Relaxed structures from a DFT study of self-trapped holes (a peroxide at charge +2) in amorphous Ga2O3

They can include metastable forms and reference structures, such as a clean host or a free molecule. Learned potentials proposed many of the starting structures, and made any amorphous part.

A periodic cell (72 Ga and 108 O atoms), relaxed in r2SCAN:
180
Lattice="12.8193 0 0 0 12.8193 0 0 0 12.8193" pbc="T T T"
O 3.811 7.962 0.057
Ga 8.372 9.335 0.148
O 11.73 9.76 0.087
O 2.805 12.724 0.169
O 10.612 2.396 0.324
Ga 11.463 4.028 0.311
O 5.792 0.007 0.532
Ga 1.386 1.026 0.574
Ga 6.501 1.722 0.573
O 8.044 3.778 0.579
O 1.718 9.82 0.583
Ga 1.939 4.567 0.761
O 0.407 7.442 0.838
O 8.385 11.1 0.786
Ga 4.748 6.522 0.882
Ga 3.095 11.088 1.006
Ga 11.353 7.039 1.109
O 10.57 12.47 1.219
O 6.538 5.59 1.374
O 8.71 8.11 1.405
O 1.903 2.743 1.459
O 10.89 5.302 1.57
Ga 0.194 9.158 1.683
Ga 11.07 1.375 1.823
O 3.578 5.409 1.776
O 0.131 0.852 1.944
Ga 7.378 7.106 2.039
O 5.685 7.902 1.962
O 4.651 10.76 2.183
O 6.481 2.237 2.336
Ga 7.191 3.981 2.291
Ga 9.084 12.091 2.302
Ga 5.582 12.388 2.357
O 11.832 3.07 2.507
O 1.011 4.995 2.483
O 11.484 8.182 2.527
O 12.33 10.542 2.738
O 2.233 11.818 2.706
Ga 0.852 3.1 2.942
Ga 0.415 12.089 2.888
O 1.571 8.344 3.01
O 4.347 0.744 3.115
O 9.654 0.986 3.088
Ga 5.377 9.332 3.083
O 7.279 12.194 3.088
O 8.739 4.034 3.344
Ga 10.627 4.209 3.286
Ga 1.375 6.532 3.401
Ga 4.064 5.05 3.54
Ga 5.066 2.403 3.631
O 5.78 4.309 3.639
Ga 10.847 9.506 3.645
O 9.48 10.828 3.622
O 7.722 6.688 3.817
O 3.464 3.373 4.1
O 6.971 9.459 4.053
Ga 3.252 12.276 4.248
O 12.52 0.051 4.429
O 2.938 6.221 4.447
O 4.242 8.874 4.433
Ga 2.366 9.134 4.414
Ga 7.805 11.053 4.518
O 1.02 2.703 4.747
Ga 8.523 5.268 4.696
O 10.415 5.501 4.655
O 9.874 8.268 4.801
Ga 9.597 1.407 4.872
O 10.822 2.805 4.948
Ga 8.047 8.171 4.889
O 4.889 11.711 4.868
O 1.991 10.793 5.038
O 0.446 6.766 5.056
O 5.723 1.946 5.327
O 11.646 9.994 5.352
Ga 0.73 0.999 5.648
O 2.538 0.536 5.681
Ga 2.556 3.309 5.702
Ga 11.634 11.79 5.682
Ga 5.816 0.164 5.769
Ga 11.639 6.304 5.776
O 10.063 12.683 5.919
O 8.321 2.103 5.995
O 7.451 12.137 5.979
O 7.519 4.867 6.128
O 2.48 8.46 6.199
Ga 1.972 6.633 6.253
Ga 4.379 8.734 6.278
O 8.57 9.86 6.322
Ga 6.579 3.221 6.374
O 7.211 7.586 6.466
Ga 10.392 9.146 6.483
Ga 11.513 3.213 6.565
O 12.331 4.831 6.719
O 2.311 4.859 6.796
Ga 1.509 10.782 6.82
O 0.207 12.136 6.879
O 5.174 4.416 7.038
O 0.018 1.983 7.078
Ga 6.239 6.006 7.057
O 10.886 7.405 7.094
O 3.24 2.495 7.217
O 4.69 7.176 7.231
O 5.521 9.841 7.202
Ga 8.913 11.753 7.277
O 5.125 0.209 7.532
Ga 3.227 0.603 7.537
Ga 7.267 9.167 7.519
O 2.994 11.414 7.725
Ga 8.809 2.086 7.789
O 10.487 10.609 7.796
O 10.294 3.175 7.976
O 1.059 6.847 8.023
O 7.154 2.784 8.133
O 0.553 9.873 8.157
Ga 5.694 11.435 8.242
Ga 3.591 4.093 8.256
Ga 0.626 5.046 8.286
O 9.092 0.392 8.471
O 7.511 10.981 8.504
Ga 0.305 1.337 8.803
Ga 12.017 11.016 8.8
O 6.6 5.765 8.904
Ga 10.89 6.772 8.867
Ga 4.15 7.424 9.006
O 2.883 8.746 9.008
O 2.059 0.818 9.051
O 11.869 0.035 9.2
Ga 0.892 8.32 9.212
O 7.661 8.589 9.221
O 1.736 3.946 9.258
O 11.825 5.215 9.292
Ga 6.563 3.948 9.396
O 3.551 5.757 9.389
Ga 3.156 10.519 9.351
O 9.296 6.442 9.642
O 4.79 3.418 9.67
O 11.819 8.09 9.708
Ga 10.888 3.641 9.781
O 4.883 11.002 9.816
Ga 10.262 0.542 9.933
O 12.428 2.617 9.958
Ga 7.138 7.061 10.115
O 5.321 7.897 10.322
Ga 7.701 10.097 10.341
O 9.72 2.232 10.364
O 12.011 10.528 10.579
O 2.046 11.289 10.566
O 4.307 0.69 10.882
Ga 1.117 3.28 10.946
O 7.574 3.826 10.886
Ga 2.457 0.219 10.952
O 7.086 11.782 11.04
O 1.229 8.661 11.072
Ga 4.394 2.504 11.24
Ga 3.554 5.298 11.155
Ga 11.111 8.944 11.262
O 9.286 9.567 11.318
Ga 9.511 6.102 11.424
O 10.004 12.275 11.376
O 1.363 1.545 11.6
O 10.315 4.429 11.573
Ga 5.284 12.023 11.617
O 2.947 3.608 11.692
Ga 0.8 10.469 11.733
O 7.717 6.416 11.769
Ga 5.003 8.957 11.861
O 6.825 9.24 11.929
Ga 9.019 2.831 12.044
O 5.125 5.654 12.042
O 10.683 7.282 12.22
Ga 8.365 12.335 12.232
Ga 6.769 4.737 12.339
O 2.231 5.967 12.267
O 4.298 10.609 12.307
O 5.557 2.994 12.531
O 0.343 4.125 12.467
O 8.096 1.261 12.61
Ga 1.906 7.789 12.566
Ga 11.339 11.618 12.586
O 0.264 12.106 12.551

A periodic cell (72 Ga and 108 O atoms, charge +2), relaxed in r2SCAN:
180
Lattice="12.8193 0 0 0 12.8193 0 0 0 12.8193" pbc="T T T"
O 3.759 7.951 0.08
Ga 8.302 9.332 0.184
O 2.65 12.671 0.161
O 10.615 2.382 0.33
Ga 11.475 4 0.328
O 5.76 12.818 0.543
Ga 6.474 1.712 0.604
O 8.064 3.803 0.59
O 1.64 9.963 0.633
Ga 1.604 1.262 0.688
Ga 1.962 4.61 0.827
O 0.454 7.456 0.842
O 8.409 11.117 0.755
Ga 4.752 6.516 0.902
Ga 3.123 11.105 1.051
Ga 11.416 6.969 1.167
O 10.606 12.423 1.157
O 6.529 5.579 1.402
O 8.701 8.128 1.435
O 2.005 2.818 1.617
O 10.942 5.249 1.624
O 0.142 0.66 1.662
Ga 11.142 1.335 1.768
O 3.564 5.437 1.824
Ga 0.318 9.105 1.812
O 5.691 7.91 1.937
Ga 7.382 7.093 2.055
O 4.666 10.762 2.208
Ga 7.222 3.977 2.309
Ga 9.096 12.101 2.28
O 6.489 2.243 2.354
Ga 5.59 12.396 2.398
O 11.913 2.997 2.523
O 0.996 5.06 2.521
O 11.531 8.191 2.509
O 12.348 10.544 2.693
O 2.283 11.844 2.722
Ga 0.468 12.077 2.843
O 9.732 0.961 3.043
Ga 0.879 3.235 3.047
O 1.64 8.341 3.04
O 4.336 0.774 3.105
Ga 5.403 9.326 3.083
O 7.306 12.209 3.077
Ga 10.665 4.13 3.338
O 8.769 4.012 3.365
Ga 1.426 6.541 3.491
Ga 4.106 5.07 3.586
Ga 10.832 9.49 3.625
O 9.498 10.832 3.593
Ga 5.074 2.415 3.651
O 5.804 4.307 3.669
O 7.737 6.681 3.828
O 6.999 9.463 4.029
O 3.476 3.401 4.139
Ga 3.272 12.307 4.275
O 12.596 0.091 4.374
Ga 2.44 9.147 4.44
O 2.982 6.237 4.507
O 4.292 8.862 4.455
Ga 7.82 11.058 4.508
Ga 8.553 5.267 4.705
O 10.452 5.48 4.676
Ga 9.601 1.416 4.828
O 1.042 2.777 4.811
O 9.886 8.257 4.793
O 10.86 2.796 4.934
Ga 8.051 8.173 4.896
O 4.92 11.747 4.852
O 2.015 10.806 5.021
O 0.472 6.79 5.107
O 11.649 10.004 5.303
O 5.707 1.954 5.351
Ga 11.634 11.809 5.549
Ga 0.747 1.06 5.628
O 2.525 0.539 5.712
Ga 5.829 0.179 5.806
Ga 2.604 3.348 5.758
Ga 11.65 6.31 5.807
O 8.333 2.142 5.934
O 10.082 12.701 5.866
O 7.468 12.15 5.967
O 7.526 4.889 6.133
O 2.506 8.496 6.231
Ga 1.993 6.659 6.318
Ga 4.425 8.726 6.303
O 8.565 9.856 6.293
Ga 6.563 3.259 6.356
O 7.185 7.609 6.466
Ga 10.398 9.167 6.461
Ga 11.517 3.229 6.568
O 12.342 4.838 6.754
O 2.326 4.882 6.849
Ga 1.539 10.727 6.792
O 0.15 12.046 6.864
O 5.162 4.438 7.032
O 0.017 1.983 7.069
Ga 6.246 6.02 7.068
O 10.9 7.438 7.113
O 5.529 9.863 7.218
Ga 8.915 11.773 7.248
O 3.231 2.494 7.275
O 4.682 7.176 7.267
Ga 7.277 9.185 7.524
O 5.112 0.203 7.557
Ga 3.207 0.602 7.575
Ga 8.801 2.122 7.727
O 2.957 11.43 7.749
O 10.469 10.632 7.762
O 10.298 3.187 7.978
O 7.153 2.811 8.108
O 1.039 6.856 8.053
O 0.544 9.859 8.122
Ga 3.607 4.114 8.275
Ga 0.614 5.052 8.336
Ga 5.711 11.444 8.274
O 9.011 0.427 8.418
O 7.527 10.985 8.508
Ga 12.079 11.222 8.493
Ga 0.265 1.414 8.822
O 6.618 5.775 8.913
Ga 10.884 6.835 8.889
O 11.742 0.164 9.039
Ga 4.149 7.419 9.041
O 2.871 8.74 9.036
O 1.986 0.791 9.092
Ga 0.898 8.344 9.184
O 7.646 8.602 9.235
O 1.727 3.952 9.304
O 11.801 5.27 9.324
Ga 6.594 3.958 9.399
O 3.548 5.75 9.41
Ga 3.157 10.515 9.353
O 4.811 3.446 9.697
O 9.309 6.525 9.716
O 11.771 8.235 9.726
Ga 10.867 3.665 9.792
O 4.874 10.98 9.83
Ga 10.166 0.56 9.877
O 12.417 2.667 9.999
Ga 7.148 7.067 10.132
Ga 7.687 10.106 10.342
O 9.705 2.247 10.38
O 5.313 7.884 10.361
O 12.192 10.774 10.397
O 2.094 11.211 10.654
O 4.228 0.652 10.902
O 7.596 3.854 10.898
Ga 2.362 0.198 10.964
Ga 1.118 3.267 10.994
O 7.008 11.783 11.018
Ga 3.594 5.193 11.145
O 1.21 8.555 11.077
Ga 4.423 2.454 11.217
Ga 11.004 8.786 11.315
O 9.826 12.217 11.255
O 9.281 9.553 11.366
O 12.55 11.911 11.355
Ga 9.477 6.057 11.474
O 10.332 4.421 11.599
Ga 5.223 12 11.614
O 1.265 1.507 11.69
O 2.957 3.512 11.704
O 7.698 6.43 11.804
Ga 0.866 10.282 11.75
Ga 4.976 8.946 11.883
O 6.798 9.265 11.937
Ga 9.014 2.83 12.063
O 5.113 5.633 12.074
O 2.246 5.868 12.241
Ga 8.238 12.361 12.216
O 10.69 7.206 12.296
Ga 6.765 4.733 12.359
O 4.273 10.593 12.353
O 5.568 2.973 12.515
Ga 1.918 7.645 12.527
Ga 11.064 11.525 12.485
O 0.384 4.076 12.562
O 8.087 1.271 12.657
O 11.814 9.807 12.678

A periodic cell (72 Ga and 108 O atoms, charge +2), relaxed in HSE06:
180
Lattice="12.8193 0 0 0 12.8193 0 0 0 12.8193" pbc="T T T"
O 3.755 7.94 0.073
Ga 8.294 9.345 0.176
O 2.642 12.677 0.175
O 10.608 2.405 0.341
Ga 11.471 4.017 0.313
O 5.761 0.006 0.539
Ga 6.478 1.717 0.598
O 8.049 3.799 0.583
O 1.631 9.975 0.645
Ga 1.595 1.264 0.691
O 8.422 11.128 0.739
Ga 1.955 4.609 0.833
O 0.455 7.471 0.844
Ga 4.75 6.51 0.904
Ga 3.116 11.112 1.057
O 10.608 12.437 1.138
Ga 11.419 6.984 1.16
O 6.534 5.588 1.399
O 8.674 8.138 1.421
O 1.992 2.821 1.616
O 10.963 5.26 1.617
O 0.141 0.673 1.681
Ga 11.139 1.345 1.763
O 3.567 5.429 1.821
Ga 0.333 9.105 1.835
O 5.677 7.908 1.947
Ga 7.37 7.103 2.059
O 4.663 10.766 2.213
O 6.487 2.25 2.344
Ga 7.218 3.983 2.302
Ga 9.105 12.103 2.268
Ga 5.591 12.398 2.387
O 11.904 3.004 2.538
O 1.004 5.06 2.525
O 11.523 8.211 2.493
O 12.355 10.548 2.695
O 2.281 11.849 2.74
Ga 0.468 12.082 2.849
O 9.745 0.954 3.043
Ga 0.867 3.237 3.044
O 4.351 0.771 3.114
O 1.631 8.332 3.069
Ga 5.394 9.328 3.088
O 7.309 12.21 3.056
Ga 10.661 4.143 3.332
O 8.771 4.038 3.35
Ga 1.436 6.529 3.505
Ga 4.108 5.057 3.576
Ga 10.826 9.496 3.622
O 9.489 10.831 3.576
Ga 5.091 2.41 3.656
O 5.805 4.306 3.655
O 7.744 6.697 3.827
O 6.994 9.471 4.029
O 3.499 3.393 4.151
Ga 3.279 12.305 4.282
O 12.61 0.083 4.389
O 2.989 6.219 4.501
O 4.294 8.86 4.464
Ga 2.443 9.13 4.465
Ga 7.814 11.069 4.485
Ga 8.552 5.279 4.696
O 10.452 5.48 4.681
Ga 9.616 1.414 4.826
O 1.064 2.776 4.802
O 9.876 8.271 4.788
O 10.86 2.801 4.941
Ga 8.045 8.186 4.898
O 4.924 11.754 4.857
O 2.029 10.785 5.045
O 0.475 6.764 5.115
O 11.635 10.011 5.296
O 5.728 1.952 5.354
Ga 0.758 1.071 5.619
Ga 11.637 11.81 5.559
O 2.522 0.523 5.723
Ga 5.835 0.177 5.811
Ga 2.618 3.353 5.758
Ga 11.654 6.295 5.817
O 8.345 2.141 5.926
O 10.083 12.696 5.857
O 7.473 12.143 5.954
O 7.523 4.892 6.118
O 2.526 8.456 6.236
Ga 1.985 6.644 6.327
Ga 4.436 8.705 6.306
O 8.565 9.849 6.307
Ga 6.569 3.263 6.358
O 7.18 7.612 6.462
Ga 10.395 9.167 6.453
Ga 11.521 3.221 6.573
O 12.345 4.828 6.766
O 2.342 4.88 6.848
Ga 1.539 10.751 6.806
O 0.142 12.041 6.875
O 5.174 4.436 7.042
O 0.019 1.974 7.062
Ga 6.257 6.017 7.078
O 10.905 7.437 7.106
O 5.525 9.858 7.218
Ga 8.911 11.764 7.24
O 3.228 2.494 7.275
O 4.706 7.177 7.292
Ga 7.271 9.184 7.524
O 5.108 0.19 7.554
Ga 3.208 0.604 7.582
Ga 8.806 2.115 7.712
O 10.473 10.633 7.75
O 2.95 11.436 7.772
O 10.304 3.169 7.979
O 7.169 2.817 8.1
O 1.038 6.85 8.065
O 0.551 9.861 8.124
Ga 3.614 4.114 8.276
Ga 5.699 11.433 8.277
O 9.015 0.425 8.405
Ga 0.604 5.054 8.354
O 7.517 10.985 8.508
Ga 12.076 11.22 8.493
Ga 0.264 1.406 8.814
O 6.637 5.767 8.915
Ga 10.885 6.841 8.885
O 11.739 0.166 9.035
O 1.983 0.792 9.096
Ga 4.144 7.417 9.051
O 2.869 8.738 9.051
Ga 0.897 8.347 9.185
O 7.616 8.604 9.237
O 1.728 3.969 9.312
O 11.785 5.268 9.317
Ga 6.598 3.951 9.395
O 3.566 5.742 9.421
Ga 3.147 10.513 9.367
O 4.82 3.43 9.685
O 9.316 6.556 9.717
O 11.775 8.23 9.73
Ga 10.872 3.656 9.79
O 4.864 10.977 9.832
Ga 10.162 0.561 9.865
O 12.431 2.673 9.982
Ga 7.132 7.069 10.133
Ga 7.674 10.104 10.341
O 9.723 2.243 10.389
O 5.303 7.878 10.373
O 12.209 10.796 10.392
O 2.092 11.209 10.675
O 4.218 0.648 10.915
O 7.593 3.845 10.895
Ga 2.355 0.195 10.972
Ga 1.123 3.264 10.993
O 6.999 11.776 11.022
O 1.21 8.553 11.082
Ga 4.426 2.45 11.207
Ga 3.591 5.188 11.153
O 9.82 12.22 11.242
Ga 10.99 8.786 11.306
O 12.54 11.899 11.334
O 9.27 9.555 11.357
Ga 9.476 6.064 11.462
O 10.328 4.429 11.59
Ga 5.217 11.999 11.619
O 1.266 1.507 11.695
O 2.962 3.505 11.69
O 7.696 6.416 11.787
Ga 0.855 10.273 11.76
Ga 4.971 8.947 11.89
O 6.79 9.268 11.937
Ga 9.009 2.832 12.059
O 5.108 5.622 12.083
O 2.244 5.86 12.25
Ga 8.236 12.366 12.201
O 10.681 7.212 12.296
Ga 6.763 4.729 12.351
O 4.275 10.594 12.364
O 5.571 2.963 12.5
Ga 1.915 7.636 12.524
Ga 11.057 11.533 12.468
O 8.084 1.272 12.645
O 0.382 4.073 12.557
O 11.806 9.819 12.649

A periodic cell (72 Ga and 108 O atoms), relaxed in HSE06:
180
Lattice="12.8193 0 0 0 12.8193 0 0 0 12.8193" pbc="T T T"
O 3.808 7.955 0.051
Ga 8.36 9.347 0.142
O 11.745 9.775 0.059
O 2.79 12.723 0.184
O 10.602 2.425 0.341
Ga 11.459 4.045 0.281
O 5.788 0.016 0.533
Ga 1.382 1.035 0.581
Ga 6.503 1.725 0.571
O 8.031 3.776 0.572
O 1.716 9.827 0.592
Ga 1.932 4.569 0.767
O 0.409 7.458 0.835
O 8.388 11.109 0.775
Ga 4.745 6.518 0.884
Ga 3.088 11.09 1.011
Ga 11.36 7.054 1.092
O 10.557 12.489 1.204
O 6.542 5.598 1.371
O 8.679 8.117 1.391
O 1.884 2.75 1.466
O 10.916 5.312 1.556
Ga 0.201 9.165 1.688
Ga 11.064 1.386 1.825
O 3.58 5.403 1.776
O 0.118 0.844 1.937
Ga 7.365 7.114 2.046
O 5.67 7.898 1.975
O 4.647 10.762 2.188
O 6.48 2.246 2.328
Ga 7.188 3.988 2.284
Ga 9.084 12.097 2.295
Ga 5.577 12.391 2.352
O 11.826 3.07 2.534
O 1.016 5.001 2.487
O 11.469 8.206 2.499
O 12.331 10.551 2.729
O 2.232 11.826 2.725
Ga 0.841 3.115 2.949
Ga 0.417 12.093 2.893
O 1.559 8.337 3.034
O 4.357 0.746 3.124
O 9.662 0.98 3.093
Ga 5.368 9.333 3.088
O 7.277 12.195 3.073
O 8.743 4.062 3.325
Ga 10.624 4.24 3.256
Ga 1.387 6.526 3.416
Ga 4.066 5.04 3.534
Ga 5.081 2.401 3.638
O 5.781 4.309 3.627
Ga 10.839 9.513 3.637
O 9.468 10.827 3.607
O 7.73 6.7 3.819
O 3.485 3.369 4.114
O 6.965 9.464 4.053
Ga 3.256 12.277 4.258
O 12.537 0.044 4.442
O 2.947 6.208 4.443
O 4.243 8.875 4.441
Ga 2.369 9.119 4.433
Ga 7.797 11.061 4.499
O 1.043 2.701 4.745
Ga 8.525 5.277 4.688
O 10.42 5.498 4.653
O 9.865 8.279 4.793
Ga 9.61 1.406 4.876
Ga 8.041 8.182 4.893
O 4.893 11.723 4.868
O 10.824 2.799 4.969
O 0.451 6.74 5.064
O 2.003 10.774 5.057
O 5.74 1.944 5.331
O 11.633 10.001 5.337
Ga 0.736 1.007 5.646
O 2.532 0.52 5.696
Ga 2.57 3.312 5.706
Ga 11.633 11.789 5.686
Ga 5.822 0.164 5.776
Ga 11.646 6.284 5.784
O 10.061 12.675 5.912
O 8.327 2.097 5.993
O 7.454 12.126 5.97
O 7.518 4.867 6.114
O 2.499 8.426 6.201
Ga 1.969 6.618 6.262
Ga 4.389 8.714 6.281
O 8.569 9.846 6.332
Ga 6.588 3.223 6.378
O 7.205 7.586 6.463
Ga 10.392 9.143 6.469
Ga 11.518 3.202 6.576
O 12.335 4.819 6.732
O 2.328 4.856 6.797
Ga 1.512 10.798 6.829
O 0.194 12.124 6.891
O 5.188 4.413 7.05
O 0.023 1.973 7.078
Ga 6.25 6.001 7.067
O 10.895 7.403 7.083
O 3.241 2.492 7.22
O 5.519 9.835 7.201
O 4.709 7.176 7.251
Ga 8.913 11.745 7.27
O 5.122 0.194 7.53
Ga 3.227 0.602 7.547
Ga 7.263 9.163 7.52
O 2.989 11.417 7.742
Ga 8.813 2.078 7.78
O 10.494 10.609 7.776
O 10.3 3.157 7.983
O 1.064 6.84 8.033
O 7.169 2.789 8.13
O 0.56 9.871 8.153
Ga 5.688 11.423 8.244
Ga 3.598 4.09 8.259
Ga 0.622 5.048 8.303
O 9.096 0.388 8.464
O 7.506 10.98 8.503
Ga 0.305 1.329 8.802
Ga 12.021 11.019 8.78
O 6.615 5.758 8.907
Ga 10.896 6.776 8.858
Ga 4.142 7.42 9.012
O 2.881 8.745 9.02
O 2.055 0.813 9.057
O 11.865 0.036 9.196
Ga 0.889 8.325 9.214
O 7.633 8.591 9.225
O 1.741 3.958 9.263
O 11.816 5.212 9.286
Ga 6.566 3.942 9.393
O 3.565 5.75 9.401
Ga 3.15 10.518 9.361
O 9.305 6.465 9.632
O 4.798 3.406 9.664
O 11.825 8.082 9.71
Ga 10.894 3.632 9.78
O 4.877 10.998 9.817
Ga 10.261 0.538 9.926
O 12.443 2.622 9.948
Ga 7.114 7.065 10.118
O 5.307 7.89 10.332
Ga 7.692 10.097 10.34
O 9.742 2.227 10.38
O 12.01 10.521 10.552
O 2.049 11.283 10.581
O 4.293 0.685 10.899
Ga 1.126 3.277 10.945
O 7.572 3.817 10.885
Ga 2.446 0.21 10.968
O 7.08 11.778 11.045
O 1.229 8.661 11.075
Ga 4.396 2.499 11.233
Ga 3.553 5.293 11.165
Ga 11.102 8.956 11.247
O 9.275 9.572 11.314
Ga 9.51 6.114 11.405
O 10.002 12.275 11.369
O 1.367 1.549 11.61
O 10.312 4.44 11.561
Ga 5.282 12.025 11.623
O 2.953 3.603 11.685
O 7.715 6.405 11.75
Ga 0.781 10.465 11.734
Ga 4.997 8.961 11.865
O 6.816 9.242 11.925
Ga 9.012 2.831 12.042
O 5.122 5.646 12.05
O 10.673 7.294 12.214
Ga 8.367 12.339 12.222
Ga 6.769 4.736 12.332
O 2.234 5.962 12.277
O 4.303 10.612 12.317
O 5.56 2.985 12.518
O 0.345 4.125 12.46
O 0.255 12.112 12.527
O 8.093 1.261 12.602
Ga 1.904 7.787 12.562
Ga 11.336 11.63 12.585

A periodic cell (72 Ga and 108 O atoms, charge +1, net moment 1 μB), relaxed in r2SCAN:
180
Lattice="12.8193 0 0 0 12.8193 0 0 0 12.8193" pbc="T T T"
O 3.794 7.922 0.041
Ga 8.349 9.331 0.136
O 11.73 9.743 0.097
O 2.815 12.721 0.17
O 10.611 2.392 0.32
Ga 11.433 4.037 0.353
O 5.785 0.001 0.521
Ga 6.491 1.717 0.546
Ga 1.38 0.986 0.604
O 8.036 3.77 0.575
O 1.726 9.8 0.598
O 8.379 11.092 0.781
Ga 1.905 4.625 0.871
Ga 4.743 6.501 0.885
O 0.421 7.412 0.863
Ga 3.097 11.075 1.013
Ga 11.341 7.053 1.119
O 10.572 12.467 1.214
O 6.519 5.58 1.371
O 8.706 8.098 1.381
O 1.905 2.761 1.456
O 10.861 5.321 1.585
Ga 0.214 9.144 1.704
Ga 11.066 1.37 1.817
O 3.56 5.426 1.817
O 5.677 7.905 1.945
O 0.139 0.873 1.988
Ga 7.367 7.104 2.015
O 4.646 10.763 2.19
O 6.436 2.258 2.3
Ga 7.185 3.982 2.29
Ga 9.081 12.089 2.29
Ga 5.577 12.395 2.35
O 11.821 3.082 2.479
O 0.984 4.996 2.544
O 11.496 8.183 2.541
O 12.332 10.54 2.739
O 2.232 11.823 2.713
Ga 0.833 3.061 2.94
Ga 0.414 12.083 2.906
O 1.579 8.352 3.032
O 4.339 0.745 3.117
O 9.655 0.99 3.07
Ga 5.373 9.328 3.079
O 7.278 12.214 3.073
O 8.736 4.039 3.338
Ga 10.627 4.213 3.287
Ga 1.365 6.547 3.434
Ga 5.054 2.404 3.634
Ga 4.072 5.057 3.58
Ga 10.856 9.527 3.644
O 9.479 10.842 3.624
O 5.787 4.312 3.662
O 7.716 6.708 3.798
O 6.972 9.479 4.04
O 3.462 3.379 4.123
Ga 3.261 12.283 4.255
O 12.522 0.043 4.448
O 4.249 8.865 4.439
Ga 2.376 9.148 4.434
O 2.929 6.219 4.482
Ga 7.796 11.077 4.504
O 10.425 5.523 4.631
O 1.012 2.693 4.747
Ga 8.541 5.304 4.663
Ga 9.627 1.404 4.848
O 9.879 8.285 4.794
O 10.84 2.816 4.926
Ga 8.053 8.194 4.859
O 4.896 11.719 4.877
O 0.445 6.798 5.083
O 1.998 10.807 5.057
O 5.744 1.952 5.317
O 11.651 10.01 5.361
O 2.558 0.551 5.703
Ga 0.745 0.989 5.65
Ga 2.528 3.314 5.709
Ga 11.639 11.799 5.718
Ga 5.82 0.174 5.776
Ga 11.618 6.346 5.759
O 10.076 12.712 5.937
O 8.35 2.115 5.955
O 7.462 12.157 5.97
O 7.599 4.894 6.131
O 2.493 8.468 6.219
Ga 6.669 3.234 6.298
Ga 1.984 6.639 6.26
Ga 4.39 8.716 6.286
O 8.578 9.882 6.327
O 7.206 7.615 6.438
Ga 11.526 3.218 6.544
Ga 10.388 9.172 6.478
O 12.315 4.852 6.688
O 2.315 4.859 6.84
Ga 1.523 10.796 6.841
O 5.236 4.45 6.901
O 0.226 12.164 6.906
Ga 6.297 6.033 7.03
O 0.042 2.004 7.069
O 10.851 7.427 7.089
O 3.245 2.522 7.235
O 4.693 7.154 7.25
O 5.517 9.847 7.189
Ga 8.904 11.758 7.274
O 5.134 0.216 7.544
Ga 7.262 9.189 7.506
Ga 3.247 0.609 7.554
Ga 8.84 2.074 7.744
O 10.501 10.641 7.798
O 3.004 11.416 7.759
O 10.322 3.156 7.969
O 1.046 6.884 8.021
O 7.199 2.802 8.08
Ga 3.805 4.124 8.103
O 0.558 9.895 8.178
Ga 5.675 11.428 8.246
Ga 0.516 5.139 8.259
O 9.086 0.4 8.476
O 7.503 10.991 8.497
Ga 0.329 1.302 8.761
Ga 12.018 11.021 8.829
O 6.597 5.75 8.882
Ga 10.8 6.841 8.867
Ga 4.109 7.361 9.012
O 2.869 8.713 9.048
O 2.08 0.845 9.069
O 11.884 0.056 9.234
Ga 0.868 8.338 9.229
O 7.608 8.594 9.209
O 11.724 5.275 9.256
Ga 6.659 3.939 9.377
O 1.477 4.015 9.367
O 3.472 5.649 9.358
Ga 3.154 10.494 9.376
O 4.875 3.4 9.572
O 9.23 6.486 9.677
O 11.781 8.127 9.697
Ga 10.875 3.683 9.769
O 4.893 10.948 9.824
Ga 10.248 0.521 9.933
O 12.531 2.725 9.855
Ga 7.149 7.046 10.103
O 5.285 7.81 10.33
Ga 7.682 10.094 10.331
O 9.828 2.233 10.395
O 12.012 10.546 10.609
O 2.031 11.277 10.578
O 4.3 0.641 10.845
O 7.645 3.825 10.872
Ga 2.444 0.207 10.976
O 7.08 11.774 11.038
Ga 4.447 2.456 11.116
Ga 1.11 3.252 11.112
O 1.194 8.632 11.093
Ga 3.553 5.234 11.161
Ga 11.096 8.95 11.276
O 9.269 9.56 11.308
O 10.001 12.263 11.377
O 2.969 3.51 11.547
Ga 9.491 6.105 11.456
O 1.267 1.487 11.624
O 10.326 4.445 11.579
Ga 5.281 11.991 11.62
O 7.688 6.399 11.779
Ga 4.985 8.925 11.844
Ga 0.803 10.45 11.767
O 6.805 9.222 11.908
Ga 9.033 2.824 12.05
O 5.106 5.603 12.048
O 10.684 7.281 12.222
Ga 8.36 12.327 12.228
Ga 6.769 4.714 12.324
O 2.233 5.901 12.277
O 4.288 10.581 12.31
O 5.583 2.962 12.427
O 0.325 4.14 12.542
O 8.096 1.257 12.59
Ga 1.898 7.746 12.566
Ga 11.341 11.602 12.591
O 0.274 12.074 12.624
